Relaxed point defects in Sr3AlAs3 (Cmce)

Each is one defect in a periodic cell, named by the atoms that it adds and removes. Nearby atoms may have rearranged, and its site needn't be the most stable one. Unless it was free, the lattice is the bulk crystal's, which may come from another functional.

Sr in place of one As atom (Al8As23Sr25, charge +1), loosely relaxed in r2SCAN+rVV10:
56
Lattice="9.5644 -3.2821 0 0 -13.1286 0 0 -6.5643 -12.6878" pbc="T T T"
Al 8.007 -19.587 -12.596
Al 1.514 -16.316 -12.616
Al 7.972 -13.028 -12.609
Al 1.6 -9.741 -12.589
Sr 9.539 -22.541 -12.186
As 9.543 -18.063 -11.458
As 6.486 -14.434 -11.128
As 3.064 -11.13 -11.117
As 2.577 -17.872 -10.98
Sr 6.125 -17.561 -10.975
Sr 3.332 -14.282 -10.975
As 6.961 -21.12 -10.945
As 9.563 -12.04 -10.937
Sr 6.165 -11.113 -10.897
Sr 3.527 -7.845 -10.915
Sr 9.558 -15.189 -10.756
Sr 9.561 -9.205 -9.054
Sr 9.559 -18.673 -8.413
Sr 6.188 -14.401 -7.97
As 6.523 -17.804 -7.867
Sr 3.477 -17.614 -7.852
As 3.083 -14.526 -7.854
Sr 9.563 -12.331 -7.882
Sr 3.44 -11.139 -7.943
As 2.918 -7.943 -7.862
As 6.6 -11.208 -7.834
Sr 6.003 -7.775 -7.801
As 0.016 -11.992 -7.676
Al 7.913 -9.668 -6.36
Al 1.64 -6.406 -6.357
Al 7.941 -16.541 -6.334
Al 1.648 -13.27 -6.339
As 0.012 -14.822 -5.304
As 9.552 -11.132 -5.014
As 6.622 -15.127 -4.777
As 3.002 -11.88 -4.791
Sr 3.481 -15.223 -4.622
Sr 6.214 -11.807 -4.603
Sr 0.019 -10.929 -4.595
As 6.408 -8.563 -4.647
Sr 3.304 -8.549 -4.57
Sr 6.191 -5.387 -4.575
As 3.134 -5.264 -4.646
Sr 9.562 -7.879 -4.49
Sr 0.038 -1.261 -2.386
Sr 9.545 -10.851 -1.901
Sr 6.2 -15.011 -1.636
As 9.529 -14.106 -1.635
Sr 3.336 -11.748 -1.65
Sr 6.178 -8.548 -1.56
Sr 3.422 -5.245 -1.539
As 6.443 -11.742 -1.359
As 3.045 -8.451 -1.386
As 6.676 -4.971 -1.383
As 2.963 -1.737 -1.377
As 0.009 -4.446 -1.329

Sr in place of one As atom (Al8As23Sr25, charge +3), relaxed in r2SCAN+rVV10:
56
Lattice="9.5644 -3.2821 0 0 -13.1286 0 0 -6.5643 -12.6878" pbc="T T T"
As 0.066 -8.545 -11.499
As 9.544 -18.357 -11.416
As 6.342 -14.269 -11.36
As 3.056 -17.75 -11.322
As 6.521 -21.09 -11.202
Sr 6.17 -17.621 -11.134
Sr 3.385 -7.904 -11.043
As 2.944 -11.15 -10.902
Sr 0.074 -18.55 -10.834
Sr 9.432 -15.222 -10.761
Sr 3.145 -14.463 -10.849
Sr 6.496 -11.02 -10.762
Sr 9.49 -18.538 -8.29
Sr 3.335 -17.64 -8.211
Sr 0.146 -8.595 -8.234
Sr 6.124 -14.33 -8.082
Sr 6.196 -7.754 -8.065
As 6.474 -17.656 -7.98
As 2.972 -14.479 -7.853
Sr 3.436 -11.046 -7.921
As 6.598 -11.236 -7.788
As 3.08 -7.76 -7.842
As 9.521 -14.92 -7.673
As 9.54 -8.433 -7.663
Al 7.91 -16.327 -6.434
Al 1.514 -13.086 -6.43
Al 7.957 -9.832 -6.344
Al 1.714 -6.318 -6.252
As 9.488 -17.697 -5.106
As 6.449 -15.058 -4.907
As 6.356 -8.526 -4.931
As 0.101 -7.732 -4.929
Sr 6.077 -5.23 -4.898
Sr 3.377 -15.012 -4.816
As 2.961 -11.858 -4.8
Sr 3.27 -8.796 -4.803
Sr 6.135 -11.904 -4.699
Sr 9.481 -14.23 -4.466
Sr 9.091 -7.497 -4.51
Sr 2.386 -5.403 -2.983
As 6.861 -5.284 -1.961
Sr 0.228 -1.151 -1.989
Sr 9.405 -11.086 -1.864
Sr 6.277 -15.284 -1.774
Sr 6.187 -8.736 -1.809
Sr 3.378 -12.003 -1.686
As 3.148 -2.471 -1.731
As 6.46 -11.889 -1.554
As 3.008 -8.302 -1.627
As 0.027 -11.213 -1.36
As 9.502 -8.065 -1.344
Sr 4.448 -5.793 -0.446
Al 7.951 -6.523 -0.164
Al 1.627 -9.805 -0.116
Al 1.689 -3.524 -0.059
Al 7.917 -13.202 -0.005

Sr in place of one As atom (Al8As23Sr25, charge +5), relaxed in r2SCAN+rVV10:
56
Lattice="9.5644 -3.2821 0 0 -13.1286 0 0 -6.5643 -12.6878" pbc="T T T"
Al 7.904 -19.787 -12.67
As 0.127 -8.502 -11.567
As 9.54 -18.39 -11.389
As 3.079 -17.748 -11.335
As 6.363 -14.225 -11.343
As 6.524 -21.11 -11.179
Sr 6.184 -17.612 -11.126
Sr 3.404 -7.9 -11.12
Sr 3.18 -14.413 -10.882
As 2.977 -11.114 -10.888
Sr 0.085 -18.535 -10.831
Sr 9.445 -15.274 -10.788
Sr 6.476 -11.02 -10.747
Sr 0.071 -8.766 -8.434
Sr 9.485 -18.449 -8.301
Sr 3.322 -17.579 -8.287
Sr 6.125 -14.336 -8.083
Sr 6.203 -7.715 -8.051
As 6.441 -17.646 -7.954
As 2.979 -14.464 -7.852
Sr 3.481 -11.127 -7.911
As 6.69 -11.206 -7.766
As 3.08 -7.748 -7.808
As 9.536 -14.947 -7.69
As 9.562 -8.289 -7.567
Al 1.433 -6.601 -6.582
Al 7.917 -16.305 -6.437
Al 1.509 -13.087 -6.417
Al 7.967 -9.768 -6.285
As 9.487 -17.681 -5.101
As 6.468 -15.031 -4.916
As 6.297 -8.522 -4.929
Sr 6.157 -5.151 -4.866
Sr 3.421 -14.921 -4.809
As 2.953 -11.854 -4.792
Sr 3.263 -8.855 -4.75
As 0.167 -7.605 -4.83
Sr 6.124 -11.895 -4.68
Sr 9.473 -14.23 -4.454
Sr 8.916 -7.387 -4.276
Sr 2.224 -5.548 -3.017
Sr 0.298 -14.244 -1.982
As 6.959 -5.348 -1.999
Sr 6.319 -15.299 -1.797
Sr 9.37 -11.135 -1.795
Sr 6.161 -8.751 -1.753
As 3.173 -2.696 -1.839
Sr 3.384 -11.935 -1.684
As 3.007 -8.269 -1.615
As 6.447 -11.922 -1.548
As 0.034 -11.199 -1.353
As 9.499 -8.156 -1.257
Sr 4.459 -5.67 -0.529
Al 1.632 -9.801 -0.09
Al 7.987 -6.524 -0.149
Al 1.699 -3.574 -0.072

Sr in place of one As atom (Al8As23Sr25, charge -1), relaxed in r2SCAN+rVV10:
56
Lattice="9.5644 -3.2821 0 0 -13.1286 0 0 -6.5643 -12.6878" pbc="T T T"
Al 7.941 -13.181 -12.586
Al 1.59 -9.904 -12.635
As 3.001 -17.849 -11.408
As 9.54 -18.395 -11.347
As 0.002 -8.551 -11.283
As 6.483 -21.052 -11.177
As 3.015 -11.293 -11.159
As 6.506 -14.582 -11.133
Sr 6.14 -17.715 -10.982
Sr 3.358 -14.438 -10.992
Sr 3.368 -7.879 -11.008
Sr 6.162 -11.108 -10.94
Sr 9.486 -21.877 -10.848
Sr 9.551 -15.341 -10.763
Sr 2.979 -17.806 -8.537
Sr 9.478 -18.588 -8.161
Sr 0.037 -8.731 -8.179
Sr 6.148 -14.353 -8.026
Sr 3.398 -11.116 -8.026
Sr 6.169 -7.859 -7.976
As 3.07 -7.988 -7.94
As 6.383 -17.86 -7.762
As 3.049 -14.664 -7.753
As 6.512 -11.236 -7.817
As 9.472 -8.5 -7.763
As 9.451 -15.105 -7.638
Al 1.576 -13.136 -6.405
Al 1.766 -6.478 -6.423
Al 7.822 -16.464 -6.292
Al 7.983 -9.875 -6.336
Sr 4.172 -17.176 -5.804
As 0.103 -7.923 -5.055
As 0.02 -14.558 -4.991
As 2.98 -11.631 -4.886
As 6.348 -15.097 -4.822
As 6.583 -8.568 -4.766
Sr 6.143 -11.851 -4.674
Sr 3.377 -8.571 -4.721
Sr 9.492 -14.281 -4.483
Sr 0.241 -4.53 -4.514
Sr 3.181 -14.606 -4.299
Sr 6.731 -5.572 -4.315
Sr 9.523 -10.972 -1.944
Sr 9.555 -4.44 -1.786
Sr 6.11 -15.2 -1.666
Sr 3.396 -11.812 -1.728
Sr 6.166 -8.635 -1.628
Sr 3.447 -5.302 -1.638
As 6.503 -11.777 -1.522
As 3.003 -8.476 -1.538
As 9.485 -14.483 -1.372
As 2.994 -1.858 -1.354
As 9.546 -7.912 -1.331
As 6.535 -5.227 -1.328
Al 1.556 -9.848 -0.082
Al 7.892 -13.138 -0.02

Sr in place of one As atom (Al8As23Sr25, charge -3), relaxed in r2SCAN+rVV10:
56
Lattice="9.5644 -3.2821 0 0 -13.1286 0 0 -6.5643 -12.6878" pbc="T T T"
Al 7.984 -13.164 -12.662
Al 1.658 -9.95 -12.683
Al 1.469 -16.489 -12.568
Al 8.055 -19.745 -12.529
Sr 9.459 -9.502 -11.901
As 9.556 -18.295 -11.239
As 6.486 -14.533 -11.169
As 3.092 -11.311 -11.174
As 0.083 -8.958 -11.091
As 2.744 -17.963 -11.049
Sr 6.123 -17.703 -10.951
Sr 3.33 -14.44 -10.972
As 6.729 -8.04 -11.02
Sr 6.186 -11.192 -10.868
Sr 3.443 -7.946 -10.886
Sr 0.004 -11.982 -10.738
Sr 9.557 -8.13 -9.17
Sr 9.543 -18.118 -8.171
Sr 9.519 -11.957 -8.087
Sr 6.194 -14.329 -7.989
Sr 3.361 -11.077 -7.972
Sr 3.493 -17.586 -7.9
Sr 6.003 -7.728 -7.86
As 6.492 -17.71 -7.831
As 3.075 -14.454 -7.8
As 6.45 -11.221 -7.796
As 3.006 -7.975 -7.816
As 0.005 -11.718 -7.613
Al 7.925 -9.61 -6.494
Al 1.609 -6.363 -6.483
Al 7.902 -16.361 -6.261
Al 1.683 -13.082 -6.223
As 0.016 -14.565 -5.096
As 9.54 -11.041 -5.035
As 6.55 -14.989 -4.761
As 3.065 -11.739 -4.739
Sr 6.226 -11.736 -4.655
As 6.42 -8.481 -4.72
As 3.136 -5.202 -4.726
Sr 3.441 -15.202 -4.627
Sr 0.019 -10.819 -4.572
Sr 3.32 -8.47 -4.626
Sr 9.554 -7.787 -4.601
Sr 6.222 -5.335 -4.601
Sr 0.076 -1.274 -2.17
Sr 9.548 -10.98 -1.874
Sr 6.226 -15.072 -1.628
As 9.558 -14.343 -1.576
Sr 3.367 -11.825 -1.628
Sr 6.166 -8.62 -1.636
Sr 3.471 -5.37 -1.622
As 6.526 -11.814 -1.386
As 3.013 -8.541 -1.396
As 6.657 -5.074 -1.393
As 0.004 -4.6 -1.427
As 3.059 -1.903 -1.416

Sr in place of one As atom (Al8As23Sr25, charge +2, atomic moments summing to 0.3 μB), loosely relaxed in r2SCAN+rVV10:
56
Lattice="9.5644 -3.2821 0 0 -13.1286 0 0 -6.5643 -12.6878" pbc="T T T"
Al 8.012 -19.581 -12.591
Al 1.518 -16.312 -12.613
Al 7.965 -13.02 -12.606
Al 1.601 -9.725 -12.583
Sr 9.539 -22.563 -12.246
As 9.55 -18.047 -11.468
As 6.482 -14.415 -11.123
As 3.071 -11.106 -11.11
As 2.554 -17.877 -10.974
Sr 6.118 -17.547 -10.974
Sr 3.333 -14.269 -10.979
As 6.988 -21.128 -10.942
As 9.556 -12.022 -10.938
Sr 6.165 -11.102 -10.905
Sr 3.546 -7.826 -10.934
Sr 9.558 -15.177 -10.764
Sr 0.008 -5.93 -9.122
Sr -0.001 -15.325 -8.449
Sr 6.193 -14.403 -7.973
As 6.513 -17.823 -7.863
As 3.095 -14.526 -7.857
Sr 9.552 -12.346 -7.891
Sr 3.433 -11.137 -7.949
As 2.866 -7.875 -7.868
Sr 3.467 -17.631 -7.849
As 6.644 -11.142 -7.831
Sr 6.006 -7.802 -7.811
As 0.016 -12.001 -7.684
Al 7.938 -16.549 -6.343
Al 1.657 -13.27 -6.349
Al 7.989 -9.743 -6.3
Al 1.561 -6.477 -6.294
As 0.017 -14.828 -5.323
As 9.55 -11.208 -4.958
As 6.609 -15.143 -4.784
As 3.018 -11.872 -4.804
As 6.481 -8.541 -4.697
As 3.059 -5.259 -4.69
Sr 3.472 -15.205 -4.625
Sr 6.221 -11.844 -4.584
Sr 0.02 -10.988 -4.583
Sr 3.311 -8.58 -4.558
Sr 6.17 -5.364 -4.582
Sr 9.558 -7.84 -4.387
Sr 0.028 -1.263 -2.413
Sr 9.55 -10.85 -1.876
Sr 3.334 -11.746 -1.651
Sr 6.193 -15.005 -1.639
As 9.529 -14.091 -1.633
Sr 6.191 -8.56 -1.547
Sr 3.423 -5.246 -1.526
As 6.433 -11.744 -1.35
As 3.067 -8.452 -1.389
As 6.673 -4.971 -1.394
As 2.951 -1.73 -1.384
As 0.011 -4.449 -1.297

Sr in place of one As atom (Al8As23Sr25, charge +4, atomic moments summing to 0.3 μB), relaxed in r2SCAN+rVV10:
56
Lattice="9.5644 -3.2821 0 0 -13.1286 0 0 -6.5643 -12.6878" pbc="T T T"
Al 7.917 -19.771 -12.685
As 0.086 -8.53 -11.522
As 9.548 -18.365 -11.407
As 6.35 -14.254 -11.354
As 3.07 -17.744 -11.325
As 6.528 -21.091 -11.189
Sr 6.176 -17.615 -11.132
Sr 3.398 -7.9 -11.085
Sr 3.154 -14.449 -10.85
As 2.961 -11.135 -10.892
Sr 0.085 -18.545 -10.842
Sr 9.444 -15.24 -10.776
Sr 6.486 -11.011 -10.754
Sr 9.491 -18.5 -8.296
Sr 0.092 -8.679 -8.336
Sr 3.337 -17.606 -8.235
Sr 6.122 -14.337 -8.082
Sr 6.194 -7.733 -8.059
As 6.466 -17.651 -7.969
Sr 3.451 -11.094 -7.914
As 2.976 -14.475 -7.845
As 6.63 -11.231 -7.779
As 3.069 -7.763 -7.831
As 9.531 -14.935 -7.678
As 9.534 -8.373 -7.637
Al 7.916 -16.317 -6.433
Al 1.511 -13.092 -6.417
Al 1.561 -6.474 -6.443
Al 7.952 -9.81 -6.328
As 9.486 -17.695 -5.1
As 6.464 -15.045 -4.908
As 6.328 -8.525 -4.935
As 0.128 -7.664 -4.884
Sr 6.121 -5.197 -4.88
Sr 3.404 -14.972 -4.809
As 2.955 -11.857 -4.792
Sr 3.268 -8.822 -4.77
Sr 6.121 -11.902 -4.689
Sr 9.481 -14.228 -4.453
Sr 9.011 -7.46 -4.427
Sr 2.335 -5.447 -3.008
As 6.891 -5.303 -1.967
Sr 0.251 -1.141 -1.982
Sr 6.301 -15.289 -1.777
Sr 9.399 -11.092 -1.827
Sr 6.178 -8.745 -1.792
As 3.163 -2.541 -1.76
Sr 3.383 -11.992 -1.678
As 6.462 -11.899 -1.553
As 3.01 -8.278 -1.623
As 0.035 -11.209 -1.355
As 9.51 -8.084 -1.321
Sr 4.451 -5.76 -0.464
Al 7.962 -6.523 -0.157
Al 1.635 -9.801 -0.11
Al 1.699 -3.538 -0.059

Al in place of one Sr atom (Al9As24Sr23, charge +2, atomic moments summing to 0.5 μB), loosely relaxed in r2SCAN+rVV10:
56
Lattice="9.5644 -3.2821 0 0 -13.1286 0 0 -6.5643 -12.6878" pbc="T T T"
Al 1.672 -16.33 -12.685
As 0.014 -14.988 -11.392
As 3.151 -11.436 -11.415
As 0.104 -8.641 -11.413
As 6.218 -14.284 -11.34
As 6.556 -20.989 -11.213
As 3.041 -17.739 -11.194
Sr 6.159 -17.646 -11.093
Sr 3.331 -7.821 -11.13
Sr 9.548 -15.197 -10.874
Sr 6.289 -10.952 -10.916
Sr 0.035 -18.592 -10.836
Sr 3.15 -14.548 -10.686
Sr 9.525 -12.007 -8.277
Sr 9.488 -18.523 -8.242
Sr 3.321 -17.669 -8.083
Sr 6.148 -7.753 -8.052
Sr 6.118 -14.351 -7.991
Sr 3.358 -11.108 -8.009
As 3.008 -7.92 -7.955
As 6.445 -17.694 -7.886
As 6.495 -11.194 -7.862
As 9.522 -15.066 -7.701
As 2.985 -14.506 -7.714
As 9.52 -8.473 -7.72
Al 1.56 -6.595 -6.452
Al 7.913 -9.827 -6.385
Al 7.885 -16.399 -6.338
Al 1.556 -13.106 -6.291
As 9.554 -11.179 -5.057
As 9.487 -17.747 -5.003
As 6.499 -8.465 -4.911
As 2.993 -5.299 -4.909
As 6.484 -15.073 -4.805
As 2.99 -11.723 -4.831
Sr 6.136 -11.89 -4.71
Sr 3.382 -8.585 -4.713
Sr 3.343 -15.178 -4.633
Sr 6.127 -5.311 -4.618
Sr 9.521 -7.669 -4.523
Sr 9.499 -14.24 -4.442
Sr 0.145 -7.599 -1.926
Sr 9.539 -4.382 -1.88
Sr 6.363 -8.714 -1.839
Sr 6.085 -15.127 -1.657
Sr 3.405 -11.841 -1.699
As 2.991 -14.916 -1.561
As 6.595 -11.784 -1.575
As 6.352 -5.213 -1.463
As 3.214 -8.274 -1.443
As 9.433 -7.863 -1.411
As 0.123 -11.114 -1.347
Al 4.503 -6.354 -0.315
Al 1.791 -3.49 -0.329
Al 8.007 -13.099 -0.053
Al 7.904 -6.515 -0.03

One interstitial Al atom (Al17As48Sr48, charge +3), relaxed in r2SCAN+rVV10:
113
Lattice="0 -13.1286 0 0 -6.5643 12.6878 -19.1288 0 0" pbc="T T T"
Al -11.227 -13.126 0.002
Al -11.136 -6.563 0.001
Al -7.925 -6.563 0.001
Al -1.588 -3.282 0.002
Al -17.443 -3.221 0.017
As -9.64 -11.778 1.305
As -19.005 -8.575 1.339
As -9.554 -5.165 1.287
As -19.102 -1.926 1.342
As -15.914 -11.474 1.36
As -3.005 -11.199 1.502
As -12.579 -7.866 1.536
As -6.521 -7.908 1.521
As -2.989 -4.652 1.492
As -16.065 -4.63 1.502
As -12.833 -1.254 1.462
As -6.573 -1.349 1.516
Sr -12.94 -4.558 1.639
Sr -6.154 -11.081 1.657
Sr -15.722 -7.777 1.657
Sr -3.399 -7.806 1.666
Sr -6.166 -4.522 1.667
Sr -3.399 -1.241 1.663
Sr -12.772 -10.913 1.844
Sr -0.019 -12.003 1.903
Sr -9.508 -8.689 1.938
Sr -19.103 -5.445 1.912
Sr -9.557 -2.135 1.929
Sr -16.046 -1.472 2.082
Sr -0.029 -8.728 4.447
Sr -9.559 -5.419 4.413
Sr -0.049 -15.276 4.502
Sr -9.538 -11.983 4.463
Sr -6.182 -14.348 4.684
Sr -15.738 -11.107 4.699
Sr -3.402 -11.069 4.673
Sr -12.938 -7.765 4.683
Sr -6.181 -7.778 4.683
Sr -15.728 -4.539 4.667
Sr -3.397 -4.512 4.666
As -3.043 -14.453 4.815
Sr -12.963 -14.356 4.756
As -6.535 -11.168 4.799
As -16.092 -7.938 4.779
As -3.039 -7.905 4.814
As -12.591 -4.57 4.769
As -6.544 -4.601 4.811
As -12.604 -11.201 4.869
As -9.589 -15.017 5.044
As -16.089 -14.488 5
As -19.102 -11.768 5.029
As -9.567 -8.464 5.046
As -0.029 -5.196 5.009
Al -11.176 -16.409 6.345
Al -7.953 -16.408 6.344
Al -1.64 -13.113 6.346
Al -11.17 -9.844 6.346
Al -7.934 -9.845 6.344
Al -17.539 -6.582 6.267
Al -1.639 -6.573 6.335
Al -17.54 -13.107 6.419
As -9.566 -11.224 7.645
As -9.588 -4.672 7.644
As -0.031 -14.491 7.674
As -19.104 -7.92 7.653
As -16.088 -5.202 7.689
As -12.602 -8.487 7.823
As -12.59 -15.12 7.922
As -6.543 -15.087 7.876
As -16.092 -11.75 7.907
As -3.038 -11.782 7.87
As -6.532 -8.521 7.885
Sr -12.961 -5.334 7.936
As -3.042 -5.233 7.866
Sr -3.396 -15.176 8.017
Sr -15.729 -15.149 8.021
Sr -12.937 -11.926 8.007
Sr -6.18 -11.911 8.002
Sr -15.736 -8.581 7.988
Sr -3.398 -8.619 8.01
Sr -6.181 -5.34 8.001
Sr -0.028 -10.958 8.234
Sr -9.534 -7.707 8.23
Sr -0.047 -4.411 8.182
Sr -9.559 -14.27 8.276
Sr -16.047 -18.209 10.609
Sr -9.558 -17.555 10.76
Sr -19.108 -14.238 10.771
Sr -9.508 -11 10.752
Sr -12.766 -8.779 10.847
Sr -0.013 -7.683 10.78
Sr -3.399 -18.448 11.018
Sr -6.168 -15.169 11.02
Sr -15.723 -11.912 11.029
Sr -3.4 -11.879 11.017
Sr -6.149 -8.607 11.026
Sr -12.945 -15.13 11.052
As -12.831 -18.431 11.229
As -6.573 -18.344 11.168
As -16.07 -15.054 11.184
As -2.993 -15.033 11.191
As -12.579 -11.825 11.154
As -6.522 -11.78 11.166
As -3 -8.489 11.18
As -19.106 -17.761 11.341
As -18.995 -11.107 11.342
As -15.908 -8.21 11.326
As -9.553 -14.524 11.402
As -9.643 -7.913 11.385
Al -17.452 -16.463 12.669
Al -1.593 -16.404 12.68
Al -14.388 -6.563 12.686
Al -7.965 -6.564 12.686

One Al vacancy (Al15As48Sr48, charge -3), relaxed in r2SCAN+rVV10:
111
Lattice="0 -13.1286 0 0 -6.5643 12.6878 -19.1288 0 0" pbc="T T T"
Al -1.645 -9.852 -0.001
Al -17.517 -3.295 -0.001
Al -1.646 -3.28 0.001
As -0.028 -8.492 1.306
As -9.568 -5.132 1.276
As -0.023 -1.925 1.311
As -9.407 -11.727 1.389
Sr -12.665 -11.468 1.428
As -16.089 -11.191 1.502
As -3.041 -11.205 1.526
As -12.577 -7.953 1.507
As -6.533 -7.875 1.53
As -16.156 -4.695 1.523
As -3.065 -4.636 1.517
As -6.52 -1.361 1.523
Sr -15.681 -7.858 1.649
Sr -3.421 -7.804 1.65
Sr -6.248 -11.076 1.685
Sr -12.98 -4.513 1.669
Sr -6.261 -4.478 1.66
Sr -9.776 -1.907 1.731
As -12.789 -1.47 1.686
Sr -15.766 -1.259 1.678
Sr -3.43 -1.24 1.653
Sr -19.122 -11.995 1.911
Sr -9.567 -8.757 1.916
Sr -0.028 -5.449 1.908
Sr -0.01 -15.27 4.433
Sr -9.533 -11.992 4.418
Sr -19.121 -8.711 4.419
Sr -9.569 -5.368 4.379
Sr -6.217 -14.363 4.638
Sr -15.667 -11.097 4.626
Sr -12.914 -7.826 4.644
Sr -12.966 -14.363 4.686
Sr -3.392 -11.078 4.673
Sr -6.193 -7.777 4.669
Sr -15.726 -4.521 4.66
Sr -3.408 -4.511 4.666
As -16.127 -14.475 4.841
As -3.043 -14.465 4.822
As -12.557 -11.171 4.796
As -16.09 -7.92 4.824
As -3.031 -7.904 4.802
As -6.516 -4.623 4.836
As -6.487 -11.189 4.855
As -12.598 -4.665 4.854
As -9.557 -15.072 4.987
As -0.009 -11.748 5.05
As -0.01 -5.19 5.035
As -9.53 -8.434 5.056
Al -11.179 -16.408 6.343
Al -7.954 -16.407 6.343
Al -17.506 -13.123 6.35
Al -11.156 -9.844 6.343
Al -7.925 -9.843 6.343
Al -17.506 -6.579 6.338
Al -1.63 -6.566 6.332
Al -1.629 -13.128 6.352
As -9.529 -11.253 7.629
As -0.014 -7.95 7.636
As -0.013 -14.508 7.651
As -9.556 -4.615 7.698
As -6.515 -15.063 7.847
As -12.597 -15.024 7.833
As -6.485 -8.497 7.829
As -16.124 -5.227 7.846
As -16.088 -11.781 7.863
As -3.028 -11.79 7.883
As -12.555 -8.519 7.891
As -3.042 -5.228 7.863
Sr -15.723 -15.179 8.026
Sr -3.405 -15.181 8.02
Sr -12.912 -11.866 8.041
Sr -6.191 -11.909 8.016
Sr -3.389 -8.616 8.014
Sr -12.962 -5.33 7.999
Sr -6.217 -5.323 8.045
Sr -15.664 -8.603 8.059
Sr -9.567 -14.319 8.306
Sr -19.117 -10.987 8.268
Sr -9.531 -7.695 8.267
Sr -0.008 -4.429 8.253
Sr -0.025 -14.252 10.779
Sr -9.566 -10.929 10.769
Sr -19.12 -7.704 10.775
Sr -3.43 -18.454 11.032
Sr -15.763 -18.442 11.008
As -12.787 -18.223 10.998
Sr -9.775 -17.78 10.953
Sr -12.979 -15.18 11.016
Sr -6.261 -15.208 11.024
Sr -3.42 -11.891 11.036
Sr -15.677 -11.842 11.037
Sr -6.248 -8.611 11
As -6.52 -18.326 11.162
As -3.064 -15.06 11.17
As -16.154 -15.008 11.163
As -6.532 -11.812 11.155
As -12.576 -11.737 11.177
As -16.089 -8.511 11.182
As -3.04 -8.489 11.161
Sr -12.662 -8.227 11.257
As -9.406 -7.96 11.296
As -0.024 -17.774 11.375
As -9.567 -14.557 11.408
As -0.032 -11.208 11.381
Al -7.942 -19.69 12.686
Al -17.516 -16.407 12.685
Al -11.183 -13.127 12.686
Al -7.983 -13.125 12.686
